Relaxed structures: P-1 In4Sn3O12(01-1) on Cmcm CaPtO3(011)

1 cell of In4Sn3O12(01-1) on 2 of CaPtO3(011), with [100] along [100]; the film is strained by +1.7% and −2.8% in the plane and +0.6% along its normal. The learned potential PET-MAD placed the film on the substrate, for up to three pairs of terminations. DFT then relaxed up to 6 Å on each side of the interface, with the rest of the substrate held and the rest of the film rigid, and the same atoms of each slab alone.

The interface (32 Ca, 32 In, 192 O, 32 Pt and 24 Sn atoms), relaxed in r2SCAN+rVV10:
312
Lattice="-6.284 0 0 -3.142 -12.2933 0 0 0 60.48" pbc="T T F"
O -6.285 -7.601 6.947
O -3.143 -7.601 6.947
O -7.854 -10.113 7.006
O -4.712 -10.113 7.006
O -6.286 -4.351 7.401
O -3.144 -4.351 7.401
Ca -7.857 -6.35 7.835
Ca -4.715 -6.35 7.835
Pt -6.283 -9.261 7.94
Pt -3.141 -9.261 7.94
Pt -4.717 -3.187 7.888
Pt -1.575 -3.187 7.888
Ca -7.859 -12.289 8.072
Ca -4.717 -12.289 8.072
O -6.288 -1.851 8.167
O -3.146 -1.851 8.167
O -6.289 -11.027 8.962
O -3.147 -11.027 8.962
O -7.854 -8.455 9.008
O -4.712 -8.455 9.008
O -6.283 -6.059 9.845
O -3.141 -6.059 9.845
O -4.712 -3.473 9.874
O -1.57 -3.473 9.874
O -4.713 -0.373 10.436
O -1.571 -0.373 10.436
Pt -6.284 -11.429 10.909
Pt -3.143 -11.429 10.909
Ca -6.285 -8.323 10.852
Ca -3.143 -8.323 10.852
Pt -4.712 -5.242 10.857
Pt -1.57 -5.242 10.857
Ca -6.283 -2.171 10.937
Ca -3.141 -2.171 10.937
O -7.856 -10.216 11.38
O -4.714 -10.216 11.38
O -7.858 -6.979 11.868
O -4.716 -6.979 11.868
O -6.283 -4.419 11.898
O -3.141 -4.419 11.898
O -4.713 -2.097 12.799
O -1.571 -2.097 12.799
O -6.284 -11.824 12.854
O -3.142 -11.824 12.854
O -6.284 -8.659 13.356
O -3.142 -8.659 13.356
Ca -7.855 -10.497 13.845
Ca -4.713 -10.497 13.845
Pt -7.855 -7.433 13.838
Pt -4.713 -7.433 13.838
Ca -4.713 -4.369 13.831
Ca -1.571 -4.369 13.831
Pt -6.284 -1.286 13.838
Pt -3.142 -1.286 13.838
O -6.284 -6.207 14.32
O -3.142 -6.207 14.32
O -6.284 -3.042 14.822
O -3.142 -3.042 14.822
O -4.713 -0.476 14.877
O -1.571 -0.476 14.877
O -6.284 -10.445 15.746
O -3.142 -10.445 15.746
O -7.855 -7.879 15.801
O -4.713 -7.879 15.801
O -4.713 -4.714 16.303
O -1.571 -4.714 16.303
Pt -7.855 -9.634 16.785
Pt -4.713 -9.634 16.785
Ca -6.284 -6.552 16.792
Ca -3.142 -6.552 16.792
Pt -6.284 -3.488 16.785
Pt -3.142 -3.488 16.785
Ca -6.284 -0.424 16.778
Ca -3.142 -0.424 16.778
O -4.713 -2.262 17.267
O -1.571 -2.262 17.267
O -7.855 -11.39 17.769
O -4.713 -11.39 17.769
O -6.284 -8.824 17.824
O -3.142 -8.824 17.824
O -7.855 -6.499 18.693
O -4.713 -6.499 18.693
O -6.284 -3.933 18.748
O -3.142 -3.933 18.748
O -6.284 -0.769 19.25
O -3.142 -0.769 19.25
Pt -7.855 -11.836 19.732
Pt -4.713 -11.836 19.732
Ca -7.855 -8.772 19.725
Ca -4.713 -8.772 19.725
Pt -6.284 -5.689 19.732
Pt -3.142 -5.689 19.732
Ca -4.713 -2.607 19.739
Ca -1.571 -2.607 19.739
O -6.284 -10.61 20.214
O -3.142 -10.61 20.214
O -6.284 -7.445 20.716
O -3.142 -7.445 20.716
O -4.713 -4.879 20.771
O -1.571 -4.879 20.771
O -6.284 -2.554 21.64
O -3.142 -2.554 21.64
O -7.855 -12.281 21.695
O -4.713 -12.281 21.695
O -7.855 -9.117 22.197
O -4.713 -9.117 22.197
Ca -6.284 -10.954 22.686
Ca -3.142 -10.954 22.686
Pt -6.284 -7.891 22.679
Pt -3.142 -7.891 22.679
Ca -6.284 -4.827 22.672
Ca -3.142 -4.827 22.672
Pt -4.713 -1.744 22.679
Pt -1.571 -1.744 22.679
O -7.855 -6.664 23.161
O -4.713 -6.664 23.161
O -4.713 -3.5 23.663
O -1.571 -3.5 23.663
O -6.284 -0.934 23.718
O -3.142 -0.934 23.718
O -7.862 -10.88 24.583
O -4.71 -10.886 24.589
O -6.262 -8.327 24.639
O -3.125 -8.335 24.636
O -6.278 -5.152 25.147
O -3.129 -5.153 25.145
Pt -6.289 -10.084 25.62
Pt -3.144 -10.081 25.632
Ca -7.832 -7.007 25.608
Ca -4.683 -7.007 25.616
Pt -4.702 -3.935 25.619
Pt -1.558 -3.925 25.625
Ca -4.745 -0.877 25.62
Ca -1.592 -0.862 25.62
O -6.275 -2.713 26.115
O -3.142 -2.707 26.101
O -6.332 -11.839 26.567
O -3.155 -11.821 26.623
O -7.845 -9.287 26.672
O -4.715 -9.289 26.674
O -6.195 -6.984 27.478
O -3.043 -7.015 27.494
O -4.66 -4.398 27.561
O -1.536 -4.372 27.572
O -4.819 -1.196 28.133
O -1.689 -1.199 28.081
Pt -6.4 -12.227 28.535
Pt -7.761 -6.163 28.494
Pt -4.625 -6.17 28.51
Pt -3.278 -12.278 28.575
Ca -6.321 -9.14 28.62
Ca -3.147 -9.148 28.568
Ca -3.152 -3.079 28.559
Ca -6.241 -3.096 28.662
O -4.837 -11.058 29.031
O -7.989 -11.027 29.105
O -6.148 -5.363 29.434
O -4.688 -7.85 29.612
O -3.026 -5.42 29.574
O -7.806 -7.759 29.767
O -4.562 -3.061 30.394
O -0.397 -0.775 30.426
O -3.178 -0.45 30.42
O -3.703 -9.824 31.06
O -7.244 -4.128 31.076
O -6.254 -9.649 31.217
In -1.784 -6.12 31.401
In -4.854 -1.125 31.427
In -4.843 -11.614 31.452
Sn -4.843 -8.097 31.615
Sn -8.141 -9.816 31.761
Sn -5.259 -4.364 31.751
O -5.841 -6.312 31.925
O -2.872 -7.722 32.246
In -1.95 -2.809 32.18
O -3.307 -4.604 32.389
O -8.613 -11.69 32.453
O -5.845 -2.536 32.699
O -2.997 -1.189 32.769
O -5.195 -8.175 33.648
O -4.967 -11.311 33.688
O -7.853 -9.598 33.723
O -7.788 -6.122 33.983
O -5.322 -4.668 34.168
O -1.7 -3.078 34.283
In -9.147 -11.316 34.516
In -2.642 -7.952 34.461
In -3.07 -4.676 34.532
Sn -5.952 -6.535 34.746
Sn -6.006 -2.762 34.716
Sn -2.621 -0.893 34.748
In -5.943 -9.832 34.861
O -0.535 -0.9 35.028
O -4.065 -2.352 35.21
O -7.203 -11.725 35.361
O -3.902 -6.581 35.424
O -3.635 -9.556 35.554
O -7.001 -8.102 35.666
O -2.76 -4.499 36.606
O -6.214 -3.059 36.685
O -5.964 -5.983 36.819
O -2.546 -0.86 36.874
O -5.789 -10.236 37.071
O -3 -11.636 37.259
In -3.773 -2.784 37.382
Sn -7.182 -11.71 37.517
Sn -3.925 -6.072 37.479
Sn -3.826 -9.798 37.601
In -6.775 -7.972 37.748
In -0.631 -1.276 37.694
In -7.165 -4.583 37.843
O -4.604 -7.93 37.951
O -8.166 -9.499 38.2
O -2.076 -6.469 38.259
O -4.805 -1.28 38.346
O -4.565 -4.429 38.573
O -1.917 -2.88 38.675
O -6.847 -11.518 39.523
O -4.198 -9.968 39.629
O -6.689 -7.929 39.939
O -0.819 -0.825 39.856
O -6.886 -4.897 40
O -4.161 -6.468 40.247
In -7.886 -9.815 40.355
In -1.99 -6.427 40.452
In -4.992 -0.829 40.507
Sn -4.942 -4.601 40.6
Sn -4.841 -8.325 40.721
Sn -1.583 -2.69 40.681
In -4.994 -11.614 40.817
O -5.765 -2.762 40.943
O -2.976 -4.165 41.127
O -3.077 -1.244 41.325
O -2.8 -8.413 41.38
O -8.832 -11.34 41.515
O -6.006 -9.898 41.594
O -1.733 -6.289 42.544
O -5.186 -4.848 42.623
O -4.936 -7.773 42.756
O -1.518 -2.65 42.811
O -4.761 -12.025 43.009
O -5.114 -1.132 43.196
In -2.746 -4.573 43.32
Sn -2.897 -7.861 43.417
Sn -9.082 -11.587 43.539
Sn -3.013 -1.206 43.455
In -5.888 -3.065 43.632
In -5.748 -9.761 43.685
In -6.137 -6.373 43.781
O -3.577 -9.72 43.889
O -7.138 -11.288 44.137
O -7.332 -8.259 44.197
O -3.777 -3.07 44.284
O -3.537 -6.219 44.51
O -7.173 -4.67 44.612
O -2.678 -1.014 45.461
O -3.17 -11.757 45.566
O -6.076 -2.614 45.794
O -5.662 -9.718 45.877
O -5.858 -6.687 45.938
O -3.133 -8.257 46.185
In -6.858 -11.605 46.292
In -7.247 -8.217 46.389
In -3.965 -2.619 46.444
Sn -3.914 -6.391 46.537
Sn -6.839 -4.479 46.618
Sn -3.814 -10.115 46.659
In -0.824 -1.11 46.755
O -4.738 -4.551 46.88
O -1.948 -5.955 47.064
O -8.056 -10.203 47.317
O -2.049 -3.033 47.263
O -4.978 -11.688 47.531
O -4.662 -0.836 47.453
O -6.983 -8.1 48.464
O -4.123 -6.667 48.564
O -3.899 -9.626 48.718
O -6.749 -4.434 48.742
O -0.552 -1.467 48.919
O -4.049 -2.962 49.066
In -1.684 -6.348 49.224
Sn -8.132 -9.658 49.313
Sn -1.957 -2.942 49.435
In -4.813 -4.863 49.544
Sn -4.846 -1.119 49.461
In -4.685 -11.632 49.654
In -5.084 -8.205 49.72
O -8.734 -11.482 49.987
O -2.899 -0.885 50.068
O -6.32 -10.021 50.193
O -2.68 -4.876 50.242
O -2.521 -8.046 50.434
O -6.141 -6.535 50.473
O -1.538 -2.82 51.435
O -5.297 -1.379 51.38
O -4.93 -4.545 51.657
O -4.583 -11.52 51.812
O -4.811 -8.491 51.965
Sn -8.974 -12.015 52.443
In -6.307 -9.995 52.355
Sn -2.829 -8.091 52.432
In -2.779 -4.431 52.426
Sn -5.815 -6.298 52.46
In -2.546 -1.174 52.461
O -8.559 -9.992 52.647
In -5.881 -2.948 52.711
O -6.99 -11.896 53.012
O -7.14 -7.822 52.966
O -3.722 -6.385 53.067
O -7.05 -4.849 53.209
O -3.709 -2.767 53.3
O -0.555 -1.157 53.517

The strained slab of P-1 In4Sn3O12(01-1) alone (32 In, 96 O and 24 Sn atoms), relaxed in r2SCAN+rVV10:
152
Lattice="-6.284 0 0 -3.142 -12.2933 0 0 0 36" pbc="T T F"
O -4.048 -2.728 6.556
O -0.879 -1.109 6.771
O -6.959 -11.323 6.862
O -3.988 -9.778 7.008
O -6.863 -8.366 7.125
O -7.02 -4.273 7.071
O -5.445 -6.18 7.408
In -4.998 -0.933 7.365
In -4.945 -11.737 7.649
Sn -8.188 -9.882 7.621
Sn -4.894 -8.075 7.64
Sn -5.042 -4.158 7.648
In -2.045 -2.702 7.61
In -7.707 -6.168 7.722
O -2.919 -7.66 8.113
O -3.149 -4.644 8.268
O -9.079 -11.628 8.421
O -3.055 -1.055 8.637
O -5.573 -2.495 8.698
O -7.865 -9.634 9.599
O -5.21 -8.123 9.632
O -5.05 -11.292 9.825
O -7.683 -6.144 9.878
O -1.685 -2.993 10.01
O -5.284 -4.689 10.077
In -2.634 -7.96 10.355
In -3.04 -4.539 10.417
In -2.919 -11.306 10.532
Sn -6.028 -2.758 10.612
Sn -2.629 -0.935 10.631
In -6.044 -9.822 10.847
Sn -5.876 -6.514 10.758
O -0.541 -0.915 11.002
O -4.039 -2.402 11.149
O -7.265 -11.742 11.328
O -3.829 -6.546 11.354
O -3.602 -9.497 11.508
O -7.027 -8.067 11.604
O -2.752 -4.482 12.537
O -6.205 -3.041 12.616
O -5.956 -5.966 12.75
O -2.537 -0.842 12.804
O -5.78 -10.218 13.002
O -2.992 -11.619 13.189
In -3.765 -2.766 13.313
Sn -7.174 -11.693 13.448
Sn -3.917 -6.054 13.41
Sn -3.817 -9.78 13.532
In -0.623 -1.258 13.625
In -6.767 -7.954 13.678
In -7.156 -4.566 13.774
O -4.596 -7.913 13.882
O -8.157 -9.481 14.13
O -2.067 -6.452 14.19
O -4.796 -1.263 14.277
O -4.556 -4.412 14.503
O -1.908 -2.863 14.605
O -6.839 -11.5 15.454
O -4.189 -9.95 15.559
O -0.811 -0.807 15.787
O -6.681 -7.911 15.87
O -6.877 -4.88 15.931
O -4.153 -6.45 16.178
In -7.878 -9.798 16.285
In -1.982 -6.41 16.382
In -4.984 -0.812 16.438
Sn -4.933 -4.584 16.53
Sn -1.574 -2.672 16.611
In -4.985 -11.596 16.748
Sn -4.833 -8.308 16.652
O -5.757 -2.744 16.873
O -2.968 -4.148 17.058
O -2.791 -8.396 17.31
O -3.068 -1.226 17.256
O -8.823 -11.323 17.446
O -5.997 -9.881 17.524
O -1.724 -6.271 18.474
O -5.177 -4.831 18.554
O -4.928 -7.755 18.687
O -1.51 -2.632 18.742
O -4.753 -12.008 18.939
O -5.106 -1.115 19.127
Sn -2.889 -7.844 19.347
In -2.737 -4.556 19.251
Sn -3.004 -1.189 19.386
Sn -9.074 -11.57 19.47
In -5.739 -9.744 19.616
In -5.879 -3.048 19.563
In -6.129 -6.355 19.712
O -3.568 -9.702 19.82
O -7.129 -11.271 20.068
O -7.324 -8.241 20.128
O -3.769 -3.053 20.215
O -3.529 -6.201 20.441
O -7.165 -4.652 20.543
O -2.669 -0.997 21.391
O -3.161 -11.74 21.497
O -6.067 -2.597 21.724
O -5.653 -9.701 21.808
O -5.849 -6.669 21.868
O -3.125 -8.24 22.115
In -6.85 -11.588 22.223
In -7.238 -8.199 22.32
In -3.956 -2.602 22.375
Sn -3.905 -6.373 22.468
Sn -6.831 -4.462 22.549
Sn -3.805 -10.097 22.59
In -0.815 -1.093 22.685
O -4.729 -4.534 22.811
O -1.94 -5.937 22.995
O -8.047 -10.185 23.248
O -2.041 -3.016 23.194
O -4.654 -0.819 23.383
O -4.97 -11.67 23.462
O -6.975 -8.083 24.395
O -4.114 -6.649 24.495
O -3.89 -9.608 24.648
O -6.741 -4.416 24.672
O -0.543 -1.45 24.849
O -4.041 -2.944 24.997
Sn -8.123 -9.641 25.244
In -1.675 -6.331 25.155
Sn -1.948 -2.924 25.365
Sn -4.837 -1.101 25.392
In -4.804 -4.845 25.475
In -4.677 -11.615 25.584
In -5.075 -8.187 25.65
O -8.726 -11.464 25.918
O -2.891 -0.867 25.998
O -6.311 -10.003 26.123
O -2.671 -4.858 26.172
O -2.512 -8.028 26.365
O -6.133 -6.517 26.404
O -5.288 -1.362 27.311
O -1.53 -2.803 27.365
O -4.921 -4.527 27.587
O -4.575 -11.503 27.742
O -4.803 -8.473 27.896
In -6.298 -9.977 28.286
Sn -8.966 -11.997 28.374
Sn -2.82 -8.074 28.363
Sn -5.806 -6.281 28.39
In -2.77 -4.413 28.356
In -2.537 -1.157 28.392
O -8.55 -9.975 28.578
In -5.873 -2.93 28.641
O -6.982 -11.879 28.943
O -7.132 -7.804 28.897
O -3.713 -6.368 28.997
O -7.041 -4.832 29.14
O -3.701 -2.75 29.23
O -0.546 -1.14 29.448

The interface (32 Ca, 32 In, 192 O, 32 Pt and 24 Sn atoms), relaxed in r2SCAN+rVV10:
312
Lattice="-6.284 0 0 -3.142 -12.2933 0 0 0 60.48" pbc="T T F"
O -6.285 -7.601 7.003
O -3.143 -7.601 7.003
O -7.854 -10.113 7.063
O -4.712 -10.113 7.063
O -6.286 -4.351 7.457
O -3.144 -4.351 7.457
Ca -7.857 -6.35 7.891
Ca -4.715 -6.35 7.891
Pt -4.717 -3.187 7.944
Pt -1.575 -3.187 7.944
Pt -6.283 -9.261 7.996
Pt -3.141 -9.261 7.996
Ca -7.859 -12.289 8.129
Ca -4.717 -12.289 8.129
O -6.288 -1.851 8.223
O -3.146 -1.851 8.223
O -6.289 -11.027 9.018
O -3.147 -11.027 9.018
O -7.854 -8.455 9.064
O -4.712 -8.455 9.064
O -6.283 -6.059 9.901
O -3.141 -6.059 9.901
O -4.712 -3.473 9.93
O -1.57 -3.473 9.93
O -4.713 -0.373 10.492
O -1.571 -0.373 10.492
Ca -6.285 -8.323 10.908
Ca -3.143 -8.323 10.908
Pt -4.712 -5.242 10.914
Pt -1.57 -5.242 10.914
Pt -6.284 -11.429 10.965
Pt -3.143 -11.429 10.965
Ca -6.283 -2.171 10.993
Ca -3.141 -2.171 10.993
O -7.856 -10.216 11.437
O -4.714 -10.216 11.437
O -7.858 -6.979 11.925
O -4.716 -6.979 11.925
O -6.283 -4.419 11.954
O -3.141 -4.419 11.954
O -6.284 -11.824 12.91
O -3.142 -11.824 12.91
O -4.713 -2.097 12.855
O -1.571 -2.097 12.855
O -6.284 -8.659 13.412
O -3.142 -8.659 13.412
Ca -7.855 -10.497 13.901
Ca -4.713 -10.497 13.901
Pt -7.855 -7.433 13.894
Pt -4.713 -7.433 13.894
Ca -4.713 -4.369 13.887
Ca -1.571 -4.369 13.887
Pt -6.284 -1.286 13.894
Pt -3.142 -1.286 13.894
O -6.284 -6.207 14.376
O -3.142 -6.207 14.376
O -6.284 -3.042 14.878
O -3.142 -3.042 14.878
O -4.713 -0.476 14.933
O -1.571 -0.476 14.933
O -6.284 -10.445 15.802
O -3.142 -10.445 15.802
O -7.855 -7.879 15.857
O -4.713 -7.879 15.857
O -4.713 -4.714 16.359
O -1.571 -4.714 16.359
Pt -7.855 -9.634 16.841
Pt -4.713 -9.634 16.841
Ca -6.284 -6.552 16.848
Ca -3.142 -6.552 16.848
Pt -6.284 -3.488 16.841
Pt -3.142 -3.488 16.841
Ca -6.284 -0.424 16.834
Ca -3.142 -0.424 16.834
O -4.713 -2.262 17.323
O -1.571 -2.262 17.323
O -7.855 -11.39 17.825
O -4.713 -11.39 17.825
O -6.284 -8.824 17.88
O -3.142 -8.824 17.88
O -7.855 -6.499 18.749
O -4.713 -6.499 18.749
O -6.284 -3.933 18.804
O -3.142 -3.933 18.804
O -6.284 -0.769 19.306
O -3.142 -0.769 19.306
Pt -7.855 -11.836 19.788
Pt -4.713 -11.836 19.788
Ca -7.855 -8.772 19.781
Ca -4.713 -8.772 19.781
Pt -6.284 -5.689 19.788
Pt -3.142 -5.689 19.788
Ca -4.713 -2.607 19.795
Ca -1.571 -2.607 19.795
O -6.284 -10.61 20.27
O -3.142 -10.61 20.27
O -6.284 -7.445 20.772
O -3.142 -7.445 20.772
O -4.713 -4.879 20.827
O -1.571 -4.879 20.827
O -6.284 -2.554 21.696
O -3.142 -2.554 21.696
O -7.855 -12.281 21.751
O -4.713 -12.281 21.751
O -7.855 -9.117 22.253
O -4.713 -9.117 22.253
Ca -6.284 -10.954 22.742
Ca -3.142 -10.954 22.742
Pt -6.284 -7.891 22.735
Pt -3.142 -7.891 22.735
Ca -6.284 -4.827 22.728
Ca -3.142 -4.827 22.728
Pt -4.713 -1.744 22.735
Pt -1.571 -1.744 22.735
O -7.855 -6.664 23.217
O -4.713 -6.664 23.217
O -4.713 -3.5 23.719
O -1.571 -3.5 23.719
O -6.284 -0.934 23.774
O -3.142 -0.934 23.774
O -7.858 -10.88 24.649
O -4.711 -10.883 24.65
O -6.301 -8.336 24.704
O -3.165 -8.32 24.696
O -6.29 -5.149 25.212
O -3.144 -5.141 25.196
Ca -4.692 -0.848 25.648
Pt -6.281 -10.087 25.698
Pt -3.144 -10.066 25.688
Ca -7.886 -7.003 25.679
Ca -4.737 -7.007 25.688
Pt -4.723 -3.927 25.674
Pt -1.572 -3.915 25.67
Ca -1.542 -0.874 25.659
O -6.279 -2.695 26.15
O -3.145 -2.696 26.123
O -6.23 -11.875 26.649
O -3.137 -11.817 26.655
O -7.857 -9.254 26.716
O -4.724 -9.285 26.741
O -3.228 -6.896 27.539
O -6.418 -6.952 27.598
O -4.771 -4.376 27.643
O -1.554 -4.326 27.629
O -4.613 -1.246 28.116
O -1.5 -1.276 28.213
Ca -3.138 -3.057 28.497
Pt -6.205 -12.258 28.615
Pt -4.82 -6.178 28.604
Pt -1.677 -6.091 28.603
Ca -6.245 -3.05 28.616
Pt -6.168 -0.048 28.574
Ca -3.085 -9.215 28.674
Ca -6.309 -9.081 28.741
O -7.758 -11.062 28.955
O -4.611 -11.139 29.135
O -4.632 -7.918 29.564
O -3.334 -5.328 29.628
O -6.421 -5.449 29.709
O -7.961 -7.652 29.773
O -6.048 -1.059 30.34
O -3.119 -0.147 30.643
O -2.951 -3.009 30.877
O -2.984 -10.113 30.959
O -6.326 -8.833 31.246
O -5.343 -3.372 31.199
In -4.096 -11.902 31.408
Sn -7.133 -6.988 31.606
Sn -3.921 -4.874 31.616
Sn -4.289 -1.511 31.601
In -4.276 -8.581 31.701
In -1.048 -3.155 31.73
In -7.355 -10.454 31.9
O -5.115 -6.492 31.93
O -1.882 -5.226 32.011
O -2.461 -7.926 32.513
O -8.312 -12.19 32.599
O -5.147 -10.634 32.638
O -1.512 -1.263 32.569
O -3.949 -2.002 33.581
O -4.08 -4.775 33.658
O -7.048 -3.419 33.752
O -6.959 -6.929 33.895
O -7.221 -9.919 34.089
O -4.358 -8.488 34.192
In -1.846 -5.068 34.427
Sn -2.196 -8.347 34.514
Sn -1.98 -1.734 34.468
Sn -5.186 -10.328 34.615
In -8.09 -12.105 34.719
In -5.043 -6.521 34.665
In -5.139 -3.236 34.848
O -5.94 -12.232 34.955
O -3.251 -10.653 35.21
O -6.407 -1.355 35.271
O -2.953 -6.542 35.368
O -2.697 -3.357 35.567
O -6.236 -4.931 35.678
O -8.089 -8.578 36.522
O -5.44 -10.128 36.627
O -7.931 -12.167 36.938
O -5.204 -6.978 36.854
O -4.986 -2.905 36.999
O -2.261 -1.335 37.246
In -2.844 -10.28 37.353
In -3.093 -6.973 37.505
In -6.374 -1.376 37.45
Sn -3.042 -3.201 37.598
Sn -6.083 -11.771 37.72
Sn -5.967 -5.113 37.679
In -6.236 -8.482 37.815
O -3.865 -5.041 37.941
O -1.076 -3.637 38.125
O -7.461 -6.559 38.324
O -4.042 -11.683 38.378
O -3.79 -8.756 38.514
O -7.248 -10.197 38.592
O -6.117 -1.514 39.542
O -3.286 -2.954 39.621
O -5.902 -5.153 39.809
O -3.037 -0.03 39.755
O -6.003 -8.07 40.007
O -3.215 -6.67 40.194
In -0.846 -3.229 40.318
Sn -4.139 -12.234 40.415
Sn -4.04 -8.509 40.537
Sn -7.397 -6.596 40.453
In -3.988 -4.737 40.63
In -6.99 -10.334 40.683
In -4.237 -1.43 40.779
O -4.819 -10.376 40.887
O -8.38 -8.807 41.136
O -8.574 -11.837 41.195
O -1.877 -4.733 41.282
O -1.637 -1.584 41.509
O -5.273 -3.133 41.61
O -7.062 -6.789 42.459
O -4.412 -8.338 42.564
O -4.176 -5.188 42.792
O -6.904 -10.378 42.875
O -3.958 -1.116 42.936
O -4.375 -11.838 43.183
In -8.101 -8.491 43.291
In -8.489 -11.879 43.387
In -2.065 -5.184 43.443
Sn -2.014 -1.412 43.536
Sn -4.939 -3.323 43.616
Sn -5.056 -9.981 43.657
In -5.208 -6.693 43.753
O -2.838 -3.251 43.879
O -6.333 -1.848 44.063
O -3.014 -9.893 44.316
O -6.434 -4.769 44.261
O -6.22 -8.408 44.53
O -2.762 -6.966 44.451
O -8.231 -12.018 45.48
O -2.258 -1.165 45.559
O -5.151 -10.534 45.692
O -4.875 -3.364 45.747
O -4.975 -6.281 45.944
O -2.187 -4.881 46.132
In -6.102 -1.44 46.256
Sn -3.112 -10.445 46.352
Sn -6.369 -4.807 46.391
Sn -3.013 -6.719 46.475
In -5.962 -8.545 46.621
In -2.96 -2.948 46.568
In -6.352 -11.934 46.717
O -3.791 -8.586 46.825
O -7.547 -10.048 47.133
O -7.352 -7.018 47.073
O -0.85 -2.943 47.22
O -3.752 -12.087 47.446
O -4.246 -1.343 47.548
O -6.037 -4.99 48.385
O -3.38 -6.534 48.498
O -3.141 -3.346 48.741
O -5.845 -8.57 48.827
O -6.016 -11.629 48.87
O -3.309 -10.001 49.113
In -7.042 -6.717 49.214
In -1.035 -3.376 49.344
In -7.428 -10.125 49.387
Sn -4.043 -11.886 49.466
Sn -3.99 -8.165 49.623
Sn -3.852 -1.441 49.565
In -4.171 -4.871 49.651
O -1.734 -1.441 49.838
O -5.232 -0.001 49.979
O -5.405 -3.045 50.192
O -8.219 -8.061 50.309
O -1.791 -5.166 50.326
O -5.183 -6.517 50.463
O -4.229 -11.614 51.451
O -7.131 -10.215 51.471
O -4.079 -8.591 51.636
O -3.824 -1.583 51.663
O -3.912 -4.457 52.089
O -1.29 -3.061 52.079
Sn -5.428 -3.026 52.246
Sn -1.922 -4.965 52.321
Sn -8.256 -8.637 52.37
In -1.862 -1.045 52.411
In -8.096 -11.889 52.479
In -4.96 -6.695 52.548
In -5.156 -10.123 52.684
O -2.736 -6.724 52.963
O -6.266 -5.035 52.978
O -6.352 -8.228 53.121
O -6.041 -1.302 53.145
O -2.855 -10.156 53.377
O -6.115 -11.866 53.457
